Relaxed surfaces of Y6RuO12 (R-3)

Miller indices refer to the conventional cell with roughly a = 9.8 Å, c = 9.4 Å. A slab's termination, or an adsorbate's site, needn't be the most stable one. Unless it was free, the lattice is the bulk crystal's, which may come from another functional.

A (21-31) slab (48 O, 4 Ru and 24 Y atoms, net moment 8 μB), relaxed in r2SCAN:
76
Lattice="6.3986 0 0 2.8134 13.1342 0 0 0 26.6199" pbc="T T F"
O 6.397 7.674 7.663
O 3.014 9.295 7.879
O 6.017 11.515 7.95
O 0.48 0.431 8.136
O 3.029 5.835 8.077
Y 4.366 7.596 8.407
Y 7.221 9.627 8.439
O 1.268 3.663 8.513
O 2.867 1.706 8.577
Y 4.451 0.002 8.7
Y 3.952 3.997 8.815
Y 7.432 6.15 8.822
Y 4.028 11.016 8.815
Ru 1.033 1.936 8.956
O 5.468 2.27 9.223
O 5.377 5.648 9.386
O 8.272 11.321 9.476
O 5.222 9.296 9.654
O 7.956 8.069 10.068
O 4.149 0.132 10.825
O 1.176 1.726 10.753
O 3.882 3.936 10.933
O 4.031 11.503 11.03
O 1.322 5.718 11.21
Y 5.095 2.009 11.52
Y 5.411 5.624 11.63
O 3.696 7.204 11.563
Y 8.282 11.574 11.735
Ru 1.915 7.587 11.816
Y 4.849 9.543 11.838
Y 2.008 3.644 12.002
Y 5.087 13.081 12.106
O 6.375 7.806 12.248
O 2.462 9.374 12.297
O 6.237 3.626 12.466
O 6.272 11.214 12.546
O 3.243 1.9 12.78
O 6.281 0.403 12.863
O 5.038 5.672 13.84
O 1.999 7.169 13.756
O 4.822 9.492 14.073
O 2.044 3.946 14.153
O 8.632 11.332 14.323
O 4.719 12.899 14.372
Y 6.007 7.624 14.514
Y 6.272 3.927 14.617
Y 6.245 11.162 14.782
Ru 9.179 13.119 14.804
Y 2.812 9.131 14.885
Y 2.87 1.948 14.99
O 4.584 0.367 15.057
Y 3.186 5.562 15.1
O 0.559 1.854 15.41
O 7.063 9.203 15.589
O 4.399 3.636 15.687
O 4.131 7.44 15.794
O 7.104 5.845 15.867
O 3.137 12.637 16.552
O 5.872 11.409 16.966
O 2.822 9.384 17.144
O 2.904 1.924 17.234
O 2.812 5.301 17.397
Ru 7.248 5.635 17.663
Y 0.848 1.421 17.798
Y 4.328 3.575 17.805
Y 7.066 9.689 17.805
Y 3.829 7.569 17.919
O 5.414 5.865 18.043
O 7.012 3.908 18.106
Y 3.873 11.079 18.181
Y 6.728 13.11 18.212
O 5.251 1.737 18.543
O 7.801 7.14 18.484
O 5.077 9.19 18.67
O 8.08 11.41 18.741
O 4.697 13.032 18.957

A (0001) slab (48 O, 4 Ru and 24 Y atoms, net moment 8 μB), relaxed in r2SCAN:
76
Lattice="9.6898 0 0 -4.8106 8.4707 0 0 0 26.726" pbc="T T F"
O -3.617 7.296 7.73
O 0.587 1.548 7.765
O 3.37 8.083 7.786
O 3.656 4.378 8.014
O 4.109 0.981 8.12
O 6.773 3.102 8.086
Y 2.679 2.533 8.542
Y 6.26 1.079 8.639
Y 5.671 4.963 8.602
Ru -4.768 8.462 8.601
Y -0.879 3.394 8.973
Y 2.385 5.961 8.988
Y -1.445 7.533 8.975
O 1.203 4.05 9.232
O -1.917 5.406 9.233
O 0.806 7.459 9.208
O 8.542 1.237 9.714
O 4.406 6.77 9.709
O 1.413 0.243 9.875
O 5.941 1.494 10.8
O 3.174 2.458 10.752
O 5.424 4.387 10.781
O -0.784 3.716 11.149
O -1.23 7.303 11.135
O 2.039 5.878 11.156
Y 1.458 3.811 11.622
Y -2.234 5.283 11.609
Y 0.855 7.769 11.614
Ru 4.839 2.793 11.845
Y 8.212 1.748 11.987
Y 4.101 6.255 11.981
Y 2.236 0.372 12.077
O 2.888 8.135 12.406
O 0.742 1.896 12.458
O -3.545 6.836 12.465
O 3.731 4.033 12.831
O 4.309 1.222 12.871
O 6.445 3.126 12.864
O 1.127 4.373 13.895
O -1.588 5.28 13.862
O 0.549 7.184 13.855
O 1.97 0.272 14.32
O 8.403 1.571 14.261
O 4.116 6.51 14.268
Y 2.622 8.034 14.649
Y 0.757 2.152 14.745
Y -3.354 6.658 14.739
Ru 0.019 5.613 14.881
Y 4.003 0.637 15.112
Y 7.092 3.123 15.117
Y 3.4 4.595 15.104
O 6.088 1.103 15.591
O 2.819 2.528 15.57
O 5.642 4.69 15.577
O -0.566 4.019 15.945
O -1.083 6.912 15.926
O 1.683 5.949 15.974
O 3.445 8.163 16.851
O 0.452 1.636 17.017
O -3.684 7.169 17.012
O 4.052 0.947 17.518
O 6.774 3 17.493
O 3.655 4.356 17.494
Y 2.473 2.445 17.738
Y 6.303 0.873 17.751
Y 5.737 5.012 17.753
Y -0.813 3.443 18.124
Y -1.402 7.327 18.087
Ru 4.815 8.414 18.125
Y 2.179 5.873 18.184
O -1.915 5.304 18.64
O 0.749 7.425 18.606
O 1.202 4.029 18.712
O 1.487 0.323 18.94
O 8.474 1.11 18.996
O 4.271 6.858 18.961
